Relaxed structures from a DFT study of these cases:
- (cyclopentadienyl)tris(dimethylamido)hafnium adsorbed on amorphous MoO3 with 4.1 OH per nm² (a model of molybdenum's native oxide)
- the reaction O-H* + HfCp(NMe2)3 → O-Hf(C5H5)(NMe2)2* + HNMe2 (HfCp(NMe2)3 = (cyclopentadienyl)tris(dimethylamido)hafnium) on amorphous MoO3 with 4.1 OH per nm² (a model of molybdenum's native oxide)
- the reaction HfCp(NMe2)3 → Hf(C5H5)(NMe2)2* + NMe2* (HfCp(NMe2)3 = (cyclopentadienyl)tris(dimethylamido)hafnium) on amorphous MoO3 with 4.1 OH per nm² (a model of molybdenum's native oxide)

They can include metastable forms and reference structures, such as a clean host or a free molecule. Learned potentials proposed many of the starting structures, and made any amorphous part.

A slab (C11H29HfMo24N3O75), relaxed in r2SCAN+rVV10 with the first 43 atoms held:
143
Lattice="13 0 0 -6.5 11.2583 0 0 0 35" pbc="T T F"
O -2.15 4.494 6
O -0.95 9.185 7.228
O 8.567 1.091 7.396
Mo -2.117 4.834 7.626
O -1.539 6.527 7.747
O 6.435 5.624 7.984
O 9.152 5.327 8.115
O -0.499 4.086 8.322
O 10.257 3.019 8.43
O 5.812 8.746 8.506
O 2.169 2.164 8.592
O 3.189 4.625 8.637
Mo -1.074 8.255 8.609
O 0.763 7.199 8.722
Mo 8.962 1.84 8.828
O 2.924 8.847 8.979
O 7.749 3.328 9.081
Mo 7.602 5.463 9.164
O -2.623 8.65 9.317
O 4.824 2.537 9.488
Mo 2.947 3.269 9.6
O 0.022 9.267 9.84
O 9.829 0.616 9.915
O -0.38 1.605 9.936
O 7.693 7.056 9.885
Mo 1.635 8.255 9.87
Mo -0.29 3.282 9.985
O -5.095 9.765 10.029
O 7.378 1.193 10.089
Mo 6.277 8.704 10.109
O -2.503 11.09 10.23
Mo 6.331 2.698 10.397
O 1.331 3.843 10.587
O 6.424 4.612 10.554
O -1.199 6.78 10.633
O 5.244 7.024 10.683
O 5.21 9.742 10.908
Mo -3.538 9.984 10.949
O 9.081 5.018 10.977
O -1.529 3.874 11.064
O 2.178 7.141 11.236
O 3.85 4.557 11.278
O 2.118 9.838 11.312
O 3.038 2.05 11.441
Mo 9.026 0.25 11.624
O 9.088 2.45 11.666
Mo 4.899 5.767 11.897
O -2.712 8.583 11.981
O 5.963 2.432 12.052
Mo 9.681 4.03 12.257
Mo -1.508 7.23 12.257
O 7.223 8.299 12.371
O -4.077 10.893 12.354
O 10.33 0.201 12.667
O 7.557 0.532 12.842
O 0.152 7.746 12.766
O -2.127 5.739 12.947
O 0.808 1.938 12.965
Mo 2.756 1.71 13.121
O 6.095 5.169 13.105
O 3.884 6.678 13.088
Mo 1.945 7.05 13.212
O 11.074 2.994 13.484
O 8.597 4.369 13.577
O 4.508 0.806 13.658
O 3.209 3.153 13.848
O 1.436 5.56 13.801
Mo 6.294 1.175 13.995
Mo 7.177 8.383 14.105
Mo -0.542 2.167 14.203
O -1.876 8.09 14.478
O 2.152 8.147 14.522
O 6.624 2.793 14.642
O 5.732 9.241 14.644
O -4.437 9.196 14.807
O 2.069 0.834 14.919
Mo 6.844 4.776 14.89
O 7.317 6.734 14.859
O 11.908 0.7 15.001
H 2.816 9.377 15.049
H -2.279 10.927 14.967
O 6.552 0.166 15.316
O 0.025 3.23 15.422
O 3.337 10.182 15.396
H -1.092 4.391 15.718
O -2.504 10.546 15.847
O -1.892 4.942 15.936
O 5.53 4.9 15.9
H 8.696 6.861 15.961
Mo -2.454 8.525 16.041
O 8.303 4.535 16.183
Mo 4.901 10.283 16.29
Mo -4.413 11.171 16.446
O -3.524 7.032 16.535
O -6.11 10.653 16.668
Mo 9.843 4.362 17.136
O -1.156 8.346 17.094
O 4.958 8.884 17.21
O 9.954 2.671 17.296
H 10.578 1.145 17.352
H 0.06 5.374 17.367
O -3.815 9.473 17.464
O 10.913 0.245 17.589
O 2.361 1.061 17.641
H 0.104 3.121 17.708
H -4.559 8.904 17.686
H -1.049 6.447 18.195
C -0.469 5.533 18.312
C -0.446 3.202 18.649
N -1.327 4.382 18.634
O 9.198 5.163 18.678
H -1.001 2.28 18.787
H 0.282 5.69 19.095
H 8.414 7.168 19.166
H 0.298 3.288 19.452
H -1.815 7.681 19.731
H 10.362 1.749 19.785
H 7.947 2.775 20.238
C 8.417 7.527 20.193
Hf -2.693 4.871 20.315
H -4.034 8.479 20.252
H -0.177 7.801 20.366
H 7.387 7.74 20.509
C 10.102 2.389 20.613
C -1.211 7.555 20.631
C 8.817 2.915 20.862
N 9.004 6.537 21.062
N -1.31 6.213 21.175
H -1.549 8.302 21.367
C 10.974 2.848 21.633
H -0.973 2.617 21.713
C 8.886 3.695 22.037
H 0.527 6.432 22.159
C -0.499 6.098 22.363
C 8.946 6.953 22.438
C 10.217 3.649 22.52
H 8.066 4.239 22.48
H -3.535 7.914 22.576
H -0.456 5.07 22.719
H 7.904 7.114 22.745
H 9.405 6.218 23.096
H -0.881 6.736 23.176
H 10.585 4.139 23.409

A slab (H6Mo24O75), relaxed in r2SCAN+rVV10 with the first 43 atoms held:
105
Lattice="13 0 0 -6.5 11.2583 0 0 0 35" pbc="T T F"
O -2.151 4.494 6
O -0.95 9.185 7.228
O 8.567 1.091 7.396
Mo -2.117 4.834 7.626
O -1.539 6.527 7.747
O 6.435 5.624 7.984
O 9.152 5.327 8.115
O -0.499 4.087 8.322
O 10.257 3.019 8.429
O 5.813 8.746 8.506
O 2.169 2.164 8.592
O 3.189 4.625 8.637
Mo -1.074 8.255 8.609
O 0.763 7.199 8.722
Mo 8.963 1.84 8.828
O 2.924 8.847 8.979
O 7.749 3.328 9.081
Mo 7.602 5.463 9.164
O -2.623 8.65 9.317
O 4.824 2.537 9.488
Mo 2.947 3.269 9.6
O 0.022 9.267 9.84
O 9.829 0.616 9.915
O -0.38 1.605 9.936
O 7.693 7.056 9.885
Mo 1.635 8.255 9.87
Mo -0.291 3.282 9.985
O -5.095 9.765 10.029
O 7.378 1.193 10.089
Mo 6.277 8.704 10.109
O -2.503 11.09 10.23
Mo 6.331 2.698 10.397
O 1.331 3.843 10.587
O 6.424 4.612 10.554
O -1.199 6.78 10.633
O 5.244 7.024 10.683
O 5.21 9.742 10.908
Mo -3.538 9.984 10.949
O 9.081 5.018 10.977
O -1.529 3.874 11.064
O 2.178 7.141 11.236
O 3.85 4.557 11.278
O 2.118 9.838 11.312
O 3.035 2.049 11.445
Mo 9.02 0.252 11.619
O 9.063 2.453 11.715
Mo 4.909 5.759 11.886
O -2.711 8.594 11.976
O 5.97 2.442 12.054
Mo 9.664 4.043 12.286
Mo -1.506 7.236 12.257
O 7.124 8.261 12.402
O -4.092 10.896 12.35
O 10.322 0.203 12.658
O 7.527 0.496 12.841
O 0.164 7.737 12.769
O -2.142 5.756 12.935
O 0.849 2.058 13.009
Mo 2.743 1.694 13.127
O 6.113 5.103 13.097
O 3.919 6.668 13.073
Mo 1.948 7.055 13.214
O 11.1 3.131 13.492
O 4.561 0.716 13.577
O 8.607 4.41 13.625
O 1.48 5.562 13.829
O 3.34 3.075 13.875
Mo 6.275 1.149 13.976
Mo 7.027 8.369 14.134
Mo -0.525 2.291 14.238
O -1.872 8.005 14.431
O 2.199 8.161 14.497
O 6.573 2.833 14.619
O 5.625 9.291 14.629
H -2.278 10.692 14.843
O 2.144 0.754 14.884
O 11.933 0.763 14.884
Mo 6.695 4.722 14.913
O 7.032 6.714 14.877
O -4.54 9.099 14.863
H 2.823 9.516 15.032
O 6.558 0.211 15.334
O 3.276 10.36 15.323
O 0.056 3.247 15.519
O -2.493 10.352 15.735
O 5.267 4.865 15.751
H -0.825 4.696 15.888
O -1.571 5.319 16.048
Mo -2.508 8.354 15.994
H 8.426 6.888 16.11
O 7.957 4.632 16.226
O -3.628 6.782 16.32
Mo 4.825 10.472 16.276
Mo -4.419 11.01 16.376
O 10.15 2.925 16.484
O -6.166 10.709 16.581
Mo 9.862 4.597 16.754
H 10.617 1.463 17.105
O -1.258 8.135 17.073
O 4.797 9.116 17.247
O 10.869 0.553 17.427
O -3.889 9.267 17.368
O 2.488 0.789 17.622
H -3.563 9.387 18.268
O 9.891 4.795 18.418

A slab (C9H22HfMo24N2O75), relaxed in r2SCAN+rVV10 with the first 43 atoms held:
133
Lattice="13 0 0 -6.5 11.2583 0 0 0 35" pbc="T T F"
O -2.151 4.494 6
O -0.95 9.185 7.228
O 8.567 1.091 7.396
Mo -2.117 4.834 7.626
O -1.539 6.527 7.747
O 6.435 5.624 7.984
O 9.152 5.327 8.115
O -0.499 4.087 8.322
O 10.257 3.019 8.429
O 5.813 8.746 8.506
O 2.169 2.164 8.592
O 3.189 4.625 8.637
Mo -1.074 8.255 8.609
O 0.763 7.199 8.722
Mo 8.963 1.84 8.828
O 2.924 8.847 8.979
O 7.749 3.328 9.081
Mo 7.602 5.463 9.164
O -2.623 8.65 9.317
O 4.824 2.537 9.488
Mo 2.947 3.269 9.6
O 0.022 9.267 9.84
O 9.829 0.616 9.915
O -0.38 1.605 9.936
O 7.693 7.056 9.885
Mo 1.635 8.255 9.87
Mo -0.291 3.282 9.985
O -5.095 9.765 10.029
O 7.378 1.193 10.089
Mo 6.277 8.704 10.109
O -2.503 11.09 10.23
Mo 6.331 2.698 10.397
O 1.331 3.843 10.587
O 6.424 4.612 10.554
O -1.199 6.78 10.633
O 5.244 7.024 10.683
O 5.21 9.742 10.908
Mo -3.538 9.984 10.949
O 9.081 5.018 10.977
O -1.529 3.874 11.064
O 2.178 7.141 11.236
O 3.85 4.557 11.278
O 2.118 9.838 11.312
O 3.042 2.062 11.481
Mo 9.034 0.249 11.623
O 9.09 2.449 11.694
Mo 4.911 5.76 11.887
O -2.711 8.587 11.979
O 5.986 2.462 12.059
Mo 9.681 4.038 12.271
Mo -1.515 7.223 12.265
O 7.079 8.254 12.335
O -4.085 10.9 12.344
O 10.339 0.189 12.659
O 0.152 7.732 12.777
O 7.564 0.534 12.851
O -2.124 5.718 12.925
O 0.846 2.006 13.021
O 6.122 5.125 13.093
O 3.911 6.668 13.076
Mo 2.757 1.675 13.159
Mo 1.946 7.053 13.212
O 11.11 3.086 13.485
O 4.604 0.753 13.555
O 8.62 4.389 13.615
O 1.477 5.561 13.829
O 3.301 3.062 13.941
Mo 6.305 1.214 13.972
Mo 7.032 8.379 14.068
Mo -0.527 2.239 14.233
O -1.933 7.905 14.46
O 2.186 8.163 14.497
O 6.584 2.892 14.622
O 5.591 9.217 14.641
O -4.593 9.27 14.643
H -2.193 10.648 14.747
O 7.193 6.723 14.81
O 2.208 0.689 14.899
O 11.947 0.702 14.879
Mo 6.807 4.802 14.903
H 2.79 9.478 15.054
O 6.594 0.281 15.339
O 3.262 10.309 15.371
O 0.071 3.201 15.512
O -2.399 10.331 15.646
O 5.392 4.967 15.773
H -0.772 4.654 15.886
Mo -2.363 8.354 16.083
O 8.061 4.634 16.224
O -1.477 5.289 16.153
Mo 4.845 10.405 16.252
Mo -4.36 10.828 16.33
O 10.229 2.895 16.441
O -6.106 10.613 16.542
O -3.464 6.76 16.562
Mo 9.937 4.553 16.801
H 8.694 7.047 16.939
H 3.548 4.275 16.99
O -0.985 8.248 17.023
H 10.723 1.421 17.06
O -3.804 9.216 17.138
H 6.932 2.184 17.235
O 4.831 9.082 17.274
O 10.967 0.521 17.409
H 1.114 3.317 17.538
O 2.56 0.684 17.637
H -0.414 11.232 17.624
C 3.145 4.104 17.976
H 6.219 3.581 18.057
C 6.519 2.543 18.187
C 1.858 3.599 18.269
O 9.916 4.643 18.48
C 5.754 0.308 18.612
N 5.396 1.731 18.593
H 7.332 2.505 18.925
H -1.603 10.94 18.898
Hf 3.456 1.847 19.076
C 3.814 4.323 19.204
H 6.554 0.107 19.336
H 4.813 4.712 19.326
C 1.725 3.517 19.677
H 0.855 3.171 20.214
C 2.935 3.965 20.258
H 1.152 0.701 20.421
N 3.239 0.7 20.735
C 1.891 0.381 21.163
H 3.152 4.018 21.314
H -4.735 10.555 21.286
H 5.232 0.513 21.361
C 4.228 0.226 21.677
H -2.301 10.39 21.771
H 1.635 0.859 22.121
H 4.058 0.645 22.68

A slab (C9H22HfMo24N2O75), relaxed in r2SCAN+rVV10 with the first 43 atoms held:
133
Lattice="13 0 0 -6.5 11.2583 0 0 0 35" pbc="T T F"
O -2.15 4.494 6
O -0.95 9.185 7.229
O 8.567 1.091 7.396
Mo -2.117 4.834 7.626
O -1.539 6.527 7.747
O 6.435 5.624 7.984
O 9.152 5.327 8.115
O -0.499 4.086 8.322
O 10.257 3.019 8.43
O 5.812 8.746 8.506
O 2.169 2.164 8.592
O 3.189 4.625 8.637
Mo -1.074 8.255 8.609
O 0.763 7.199 8.722
Mo 8.962 1.84 8.828
O 2.924 8.847 8.979
O 7.749 3.328 9.081
Mo 7.602 5.463 9.164
O -2.623 8.65 9.317
O 4.824 2.537 9.488
Mo 2.947 3.269 9.6
O 0.022 9.267 9.84
O 9.829 0.616 9.915
O -0.38 1.605 9.937
O 7.693 7.056 9.885
Mo 1.635 8.255 9.87
Mo -0.29 3.282 9.985
O -5.095 9.765 10.029
O 7.378 1.193 10.089
Mo 6.277 8.704 10.109
O -2.503 11.09 10.23
Mo 6.331 2.698 10.397
O 1.331 3.843 10.587
O 6.424 4.612 10.554
O -1.199 6.78 10.633
O 5.244 7.024 10.683
O 5.21 9.742 10.908
Mo -3.538 9.984 10.949
O 9.081 5.018 10.977
O -1.529 3.874 11.064
O 2.178 7.141 11.236
O 3.85 4.557 11.278
O 2.118 9.838 11.312
O 3.041 2.062 11.474
Mo 9.034 0.249 11.623
O 9.09 2.45 11.703
Mo 4.912 5.76 11.885
O -2.709 8.589 11.979
O 5.987 2.461 12.059
Mo 9.68 4.042 12.274
Mo -1.513 7.224 12.264
O 7.077 8.249 12.339
O -4.088 10.902 12.342
O 10.339 0.188 12.659
O 0.154 7.728 12.779
O 7.563 0.526 12.855
O -2.125 5.722 12.924
O 0.845 2.027 13.018
O 6.126 5.12 13.087
O 3.915 6.668 13.076
Mo 2.752 1.678 13.154
Mo 1.95 7.056 13.212
O 11.113 3.102 13.494
O 4.605 0.755 13.551
O 8.621 4.399 13.618
O 1.486 5.564 13.838
O 3.304 3.064 13.935
Mo 6.307 1.207 13.976
Mo 7.021 8.379 14.07
Mo -0.523 2.254 14.24
O -1.933 7.91 14.458
O 2.192 8.171 14.491
O 6.601 2.886 14.62
O 5.587 9.238 14.633
O -4.595 9.254 14.653
H -2.2 10.65 14.728
O 7.153 6.726 14.82
O 2.195 0.681 14.868
O 11.947 0.713 14.874
Mo 6.792 4.795 14.899
H 2.787 9.489 15.051
O 6.586 0.279 15.348
O 3.256 10.321 15.369
O 0.074 3.203 15.529
O -2.404 10.337 15.629
O 5.361 4.934 15.748
H -0.779 4.662 15.907
Mo -2.368 8.364 16.078
O 8.041 4.647 16.229
O -1.491 5.296 16.156
Mo 4.841 10.419 16.245
Mo -4.361 10.839 16.317
O 10.211 2.906 16.445
H 2.53 3.868 16.5
O -6.106 10.626 16.537
O -3.478 6.776 16.553
Mo 9.919 4.565 16.8
H 8.677 7.061 16.924
O -0.994 8.255 17.022
H 10.714 1.433 17.056
O -3.797 9.243 17.145
O 4.834 9.095 17.266
O 10.966 0.534 17.404
H 6.98 2.364 17.448
O 2.564 0.733 17.586
C 2.565 3.956 17.577
H 6.035 0.1 17.704
H 4.571 4.82 17.939
H 0.58 3.159 18.195
C 3.643 4.45 18.34
C 6.559 2.622 18.43
H 6.35 3.69 18.446
C 1.534 3.582 18.477
O 9.897 4.657 18.479
C 5.649 0.417 18.678
N 5.363 1.857 18.695
H -1.755 11.082 18.879
Hf 3.385 2.002 18.977
H 7.336 2.414 19.178
H 6.38 0.149 19.451
C 3.292 4.374 19.71
C 1.978 3.849 19.794
H 0.949 1.047 20.243
H 3.91 4.676 20.543
N 3.014 0.948 20.668
H 1.421 3.674 20.703
C 1.631 0.692 21.023
H -5.051 10.875 21.142
H 4.959 0.681 21.403
C 3.927 0.46 21.678
H -2.668 10.631 21.81
H 1.35 1.186 21.965
H 3.73 0.925 22.654

A slab (C11H29HfMo24N3O75), relaxed in r2SCAN+rVV10 with the first 43 atoms held:
143
Lattice="13 0 0 -6.5 11.2583 0 0 0 35" pbc="T T F"
O -2.15 4.494 6
O -0.95 9.185 7.228
O 8.567 1.091 7.396
Mo -2.117 4.834 7.626
O -1.539 6.527 7.747
O 6.435 5.624 7.984
O 9.152 5.327 8.115
O -0.499 4.086 8.322
O 10.257 3.019 8.43
O 5.812 8.746 8.506
O 2.169 2.164 8.592
O 3.189 4.625 8.637
Mo -1.074 8.255 8.609
O 0.763 7.199 8.722
Mo 8.962 1.84 8.828
O 2.924 8.847 8.979
O 7.749 3.328 9.081
Mo 7.602 5.463 9.164
O -2.623 8.65 9.317
O 4.824 2.537 9.488
Mo 2.947 3.269 9.6
O 0.022 9.267 9.84
O 9.829 0.616 9.915
O -0.38 1.605 9.936
O 7.693 7.056 9.885
Mo 1.635 8.255 9.87
Mo -0.29 3.282 9.985
O -5.095 9.765 10.029
O 7.378 1.193 10.089
Mo 6.277 8.704 10.109
O -2.503 11.09 10.23
Mo 6.331 2.698 10.397
O 1.331 3.843 10.587
O 6.424 4.612 10.554
O -1.199 6.78 10.633
O 5.244 7.024 10.683
O 5.21 9.742 10.908
Mo -3.538 9.984 10.949
O 9.081 5.018 10.977
O -1.529 3.874 11.064
O 2.178 7.141 11.236
O 3.85 4.557 11.278
O 2.118 9.838 11.312
O 3.017 2.06 11.423
Mo 9.022 0.254 11.627
O 9.079 2.447 11.656
Mo 4.902 5.77 11.894
O 5.992 2.464 12.059
O -2.678 8.615 12.062
Mo -1.505 7.229 12.245
Mo 9.677 4.022 12.265
O -4.103 10.892 12.33
O 7.174 8.297 12.376
O 10.329 0.195 12.664
O 0.134 7.742 12.81
O 7.573 0.547 12.887
O 0.814 1.851 13.007
O -2.158 5.769 12.955
Mo 2.752 1.705 13.105
O 6.135 5.219 13.076
O 3.877 6.666 13.097
Mo 1.953 7.037 13.22
O 4.532 0.853 13.455
O 11.085 2.978 13.458
O 8.616 4.335 13.61
O 1.425 5.553 13.812
Mo 6.237 1.222 13.933
O 3.163 3.152 13.853
Mo 7.188 8.354 14.116
Mo -0.566 2.097 14.204
O 2.155 8.13 14.534
O 6.523 2.825 14.63
O -4.454 9.242 14.726
O 5.727 9.12 14.762
O 11.96 0.579 14.934
O 2.321 0.731 14.942
Mo 6.776 4.8 14.914
O 7.423 6.703 14.875
O -1.636 7.957 14.967
H 2.943 9.332 15.143
O 6.327 0.198 15.305
O 0.055 3.101 15.438
H -1.03 4.444 15.47
O 3.406 10.094 15.601
O -1.802 5.013 15.682
H -1.56 10.659 15.661
O 5.371 5.029 15.771
H 8.724 6.861 16.001
O -2.331 10.186 16.058
O 8.079 4.472 16.31
H 0.565 9.889 16.397
Mo 5.037 10.273 16.392
Mo -4.214 10.953 16.377
O 10.199 2.606 16.552
Mo -2.161 8.174 16.558
O -5.958 10.581 16.613
O -3.539 6.787 16.65
Mo 9.866 4.291 16.751
H 0.858 8.234 16.916
H 10.782 1.281 17.147
H 0.519 5.423 17.062
C 0.587 9.232 17.266
O -1.145 6.948 17.423
O 11.103 0.394 17.515
O 5.104 8.974 17.46
O -3.783 9.155 17.488
O 2.624 0.756 17.642
H -4.532 8.567 17.642
H 5.76 0.077 17.727
H 0.242 3.821 17.763
H 1.823 4.561 17.937
C 0.749 4.784 17.91
H 1.368 9.6 17.938
N -0.721 9.224 17.976
H 2.204 7.155 18.187
O 10.13 4.587 18.407
C -0.959 10.58 18.485
H -1.991 10.708 18.8
H 3.169 8.372 19.024
N 0.318 5.373 19.152
C 2.513 7.506 19.172
Hf -0.532 7.426 19.319
H -0.296 10.766 19.34
H -3.576 6.733 19.376
H 3.118 6.71 19.628
H -3.022 9.311 19.896
N 1.376 7.835 20.026
C -2.877 7.11 20.108
H 0.106 3.594 20.209
H 1.723 4.29 20.257
C 0.656 4.541 20.277
C -2.563 8.46 20.372
H -2.054 5.224 20.924
C -2.051 6.303 20.924
H 0.419 5.029 21.219
H 2.539 9.148 21.179
C 1.867 8.289 21.309
C -1.538 8.494 21.349
C -1.231 7.158 21.702
H 2.453 7.504 21.81
H -1.084 9.387 21.753
H 1.057 8.588 21.969
H -0.493 6.849 22.426

A slab (C11H29HfMo24N3O75), relaxed in r2SCAN+rVV10 with the first 43 atoms held:
143
Lattice="13 0 0 -6.5 11.2583 0 0 0 35" pbc="T T F"
O -2.15 4.494 6
O -0.95 9.185 7.228
O 8.567 1.091 7.396
Mo -2.117 4.834 7.626
O -1.539 6.527 7.747
O 6.435 5.624 7.984
O 9.152 5.327 8.115
O -0.499 4.086 8.322
O 10.257 3.019 8.43
O 5.812 8.746 8.506
O 2.169 2.164 8.592
O 3.189 4.625 8.637
Mo -1.074 8.255 8.609
O 0.763 7.199 8.722
Mo 8.962 1.84 8.828
O 2.924 8.847 8.979
O 7.749 3.328 9.081
Mo 7.602 5.463 9.164
O -2.623 8.65 9.317
O 4.824 2.537 9.488
Mo 2.947 3.269 9.6
O 0.022 9.267 9.84
O 9.829 0.616 9.915
O -0.38 1.605 9.936
O 7.693 7.056 9.885
Mo 1.635 8.255 9.87
Mo -0.29 3.282 9.985
O -5.095 9.765 10.029
O 7.378 1.193 10.089
Mo 6.277 8.704 10.109
O -2.503 11.09 10.23
Mo 6.331 2.698 10.397
O 1.331 3.843 10.587
O 6.424 4.612 10.554
O -1.199 6.78 10.633
O 5.244 7.024 10.683
O 5.21 9.742 10.908
Mo -3.538 9.984 10.949
O 9.081 5.018 10.977
O -1.529 3.874 11.064
O 2.178 7.141 11.236
O 3.85 4.557 11.278
O 2.118 9.838 11.312
O 3.017 2.067 11.445
Mo 9.031 0.251 11.631
O 9.108 2.439 11.683
Mo 4.924 5.755 11.89
O 6.027 2.483 12.065
O -2.674 8.634 12.088
Mo -1.516 7.234 12.235
Mo 9.681 4.026 12.271
O 7.037 8.248 12.332
O -4.112 10.913 12.309
O 10.337 0.177 12.662
O 7.589 0.538 12.916
O 0.089 7.715 12.891
O -2.201 5.819 13.003
Mo 2.799 1.711 13.139
O 0.881 1.964 13.148
O 6.123 5.158 13.102
O 3.91 6.675 13.08
Mo 1.982 7.057 13.222
O 4.614 0.809 13.403
O 11.152 3.142 13.475
O 8.601 4.334 13.601
O 3.32 3.129 13.871
O 1.492 5.581 13.86
Mo 6.264 1.191 13.98
Mo 7.079 8.347 14.068
Mo -0.54 2.254 14.294
O 2.202 8.198 14.475
O -4.571 9.3 14.527
O 6.542 2.849 14.661
O 7.395 6.691 14.794
O 5.653 9.138 14.776
O 2.497 0.662 14.911
O 11.898 0.716 14.889
Mo 6.841 4.776 14.95
H 2.948 9.409 15.167
O 6.358 0.19 15.348
O 0.052 3.157 15.618
H 9.097 6.657 15.628
O 3.41 10.161 15.633
H -1.627 10.263 15.731
O 5.416 5.042 15.778
O -2.424 9.754 15.966
O -3.091 6.46 16.128
O 10.142 3.054 16.244
O 8.051 4.631 16.243
Mo -4.169 10.773 16.266
Mo 5.056 10.378 16.382
O -5.973 10.69 16.471
H -0.521 4.364 16.583
O -0.715 7.839 16.732
Mo 10.044 4.618 16.926
H 10.826 1.409 17.038
O -1.149 4.93 17.105
O -4.167 8.893 17.273
O 11.109 0.569 17.453
Mo -2.184 8.164 17.476
O 5.149 9.16 17.531
O 2.831 0.43 17.587
H 8.032 8.54 17.672
H 0.175 9.992 17.683
H 5.675 0.129 18.131
C -0.473 10.401 18.456
O 9.574 4.479 18.597
O -2.602 6.959 18.726
N -1.602 9.523 18.688
H -0.162 6.034 19.256
H 0.093 10.527 19.385
H 11.444 1.915 19.65
H 0.255 7.683 19.73
H -2.839 10.836 19.753
H 9.82 2.573 19.859
C -2.374 9.852 19.869
H -3.151 9.108 20.034
C 0.047 6.676 20.118
H 7.35 4.662 20.232
H 7.652 7.322 20.188
C 10.801 2.494 20.327
Hf -2.636 5.584 20.375
N -1.628 3.799 20.614
H 0.969 6.303 20.584
H 0.359 3.079 20.656
H -1.713 9.874 20.743
C 7.934 5.241 20.931
C 8.103 6.647 20.901
N -1.061 6.688 21.065
H 10.695 1.9 21.249
C -0.363 3.604 21.299
H 0.071 4.552 21.605
C -4.023 7.004 21.949
C 8.699 4.729 22.002
H -0.426 8.494 21.954
H -0.495 2.985 22.2
C -0.716 7.466 22.225
H -3.686 8.002 22.182
H 8.796 3.689 22.275
C 9.356 5.817 22.627
H 0.148 7.033 22.754
H -1.543 7.524 22.931
H -2.974 5.748 23.47

A slab (C11H29HfMo24N3O75), relaxed in r2SCAN+rVV10 with the first 43 atoms held:
143
Lattice="13 0 0 -6.5 11.2583 0 0 0 35" pbc="T T F"
O -2.151 4.494 6
O -0.95 9.185 7.228
O 8.567 1.091 7.396
Mo -2.117 4.834 7.626
O -1.539 6.527 7.747
O 6.435 5.624 7.984
O 9.152 5.327 8.115
O -0.499 4.087 8.322
O 10.257 3.019 8.429
O 5.813 8.746 8.506
O 2.169 2.164 8.592
O 3.189 4.625 8.637
Mo -1.074 8.255 8.609
O 0.763 7.199 8.722
Mo 8.963 1.84 8.828
O 2.924 8.847 8.979
O 7.749 3.328 9.081
Mo 7.602 5.463 9.164
O -2.623 8.65 9.317
O 4.824 2.537 9.488
Mo 2.947 3.269 9.6
O 0.022 9.267 9.84
O 9.829 0.616 9.915
O -0.38 1.605 9.936
O 7.693 7.056 9.885
Mo 1.635 8.255 9.87
Mo -0.291 3.282 9.985
O -5.095 9.765 10.029
O 7.378 1.193 10.089
Mo 6.277 8.704 10.109
O -2.503 11.09 10.23
Mo 6.331 2.698 10.397
O 1.331 3.843 10.587
O 6.424 4.612 10.554
O -1.199 6.78 10.633
O 5.244 7.024 10.683
O 5.21 9.742 10.908
Mo -3.538 9.984 10.949
O 9.081 5.018 10.977
O -1.529 3.874 11.064
O 2.178 7.141 11.236
O 3.85 4.557 11.278
O 2.118 9.838 11.312
O 3.05 2.056 11.44
Mo 9.028 0.25 11.626
O 9.079 2.451 11.686
Mo 4.908 5.763 11.89
O 5.958 2.421 12.048
O -2.708 8.59 11.979
Mo 9.673 4.036 12.272
Mo -1.508 7.225 12.259
O 7.145 8.311 12.422
O -4.089 10.892 12.354
O 10.336 0.198 12.664
O 0.15 7.731 12.777
O 7.566 0.526 12.855
O -2.129 5.728 12.934
O 0.833 1.947 12.987
Mo 2.767 1.681 13.112
O 6.124 5.173 13.099
O 3.901 6.677 13.089
Mo 1.966 7.071 13.219
O 11.087 3.033 13.48
O 4.519 0.749 13.612
O 8.607 4.382 13.61
O 3.242 3.096 13.888
O 1.474 5.595 13.86
Mo 6.277 1.175 13.969
Mo -0.534 2.198 14.206
Mo 7.08 8.394 14.154
O -1.921 7.993 14.461
O 2.182 8.213 14.485
O 6.551 2.826 14.602
O 5.648 9.25 14.714
O 11.972 0.681 14.947
O 2.135 0.756 14.928
Mo 6.763 4.756 14.904
O 7.213 6.735 14.893
O -4.527 9.21 14.859
H -2.214 10.715 14.942
H 2.795 9.476 15.086
O 6.536 0.205 15.33
O 0.074 3.217 15.427
O 3.269 10.295 15.447
H -0.892 4.672 15.727
O 5.364 4.922 15.793
O -2.45 10.366 15.826
O -1.618 5.282 15.98
H 8.538 6.849 15.98
Mo -2.448 8.351 16.06
O 8.096 4.574 16.246
Mo 4.848 10.426 16.316
H 2.164 3.665 16.368
Mo -4.372 11.035 16.399
O -3.609 6.868 16.473
O 10.283 2.849 16.649
O -6.077 10.688 16.703
Mo 9.89 4.523 16.824
H 6.557 1.977 17.052
O -1.136 8.105 17.062
H 10.721 1.446 17.169
H 3.689 3.446 17.22
H 2.917 5.022 17.246
C 2.702 3.946 17.278
O 4.894 9.085 17.322
O -3.792 9.33 17.442
O 10.96 0.513 17.484
O 2.588 0.891 17.633
H -0.562 11.109 17.649
H 5.829 3.42 17.824
H 0.031 3.723 17.759
H -4.508 8.768 17.761
C 6.182 2.403 17.993
N 1.994 3.559 18.486
O 9.927 4.831 18.482
H 0.672 5.199 18.484
C 5.591 0.199 18.634
N 5.156 1.572 18.555
C 0.662 4.103 18.57
H 7.063 2.471 18.659
H -1.712 10.798 18.965
H 4.992 5.583 19.129
H 6.446 0.085 19.32
Hf 3.252 2.232 19.326
H 0.197 3.838 19.518
H 3.278 5.42 19.549
H 0.407 0.934 19.826
C 4.288 5.212 19.895
H -4.016 10.491 19.868
N 4.462 3.804 20.143
C 2.405 0.15 20.432
C 1.308 1.046 20.413
H 6.562 3.9 20.353
H 4.487 5.799 20.803
C 5.664 3.554 20.892
H 5.792 2.489 21.089
C 3.396 0.685 21.289
C 1.619 2.128 21.268
H 4.353 0.237 21.51
H 0.997 2.989 21.46
C 2.903 1.906 21.809
H 5.652 4.097 21.849
H 3.426 2.564 22.485
